Relaxed structures: V5CoSi2

In V5CoSi2, every Si atom was replaced by Ge or Pb. Each began in the structure of V5CoSi2, and the atoms and the lattice relaxed within its symmetry.

V5CoGe2 (P-4m2), relaxed in PBEsol (VASP):
{"group": "P-4m2", "cell": {"a": 4.638, "c": 4.671}, "sites": [["Co", "1d", 0, 0, 0.5], ["Ge", "2g", 0, 0.5, 0.7464], ["V", "1a", 0, 0, 0], ["V", "4k", 0.2498, 0.5, 0.2453]]}

V5CoPb2 (P-4m2), relaxed in PBEsol (VASP):
{"group": "P-4m2", "cell": {"a": 4.888, "c": 4.967}, "sites": [["Co", "1d", 0, 0, 0.5], ["Pb", "2g", 0, 0.5, 0.7255], ["V", "1a", 0, 0, 0], ["V", "4k", 0.2467, 0.5, 0.2271]]}

V5CoGe2 (P-4m2), held on the lattice of V5CoSi2, relaxed in r2SCAN (VASP):
{"group": "P-4m2", "cell": {"a": 4.608, "c": 4.634}, "sites": [["Co", "1d", 0, 0, 0.5], ["Ge", "2g", 0, 0.5, 0.7454], ["V", "1a", 0, 0, 0], ["V", "4k", 0.2497, 0.5, 0.2453]]}

V5CoGe2 (P-4m2), held on the lattice of V5CoSi2, relaxed in PBEsol (VASP):
{"group": "P-4m2", "cell": {"a": 4.578, "c": 4.619}, "sites": [["Co", "1d", 0, 0, 0.5], ["Ge", "2g", 0, 0.5, 0.7461], ["V", "1a", 0, 0, 0], ["V", "4k", 0.2495, 0.5, 0.2457]]}
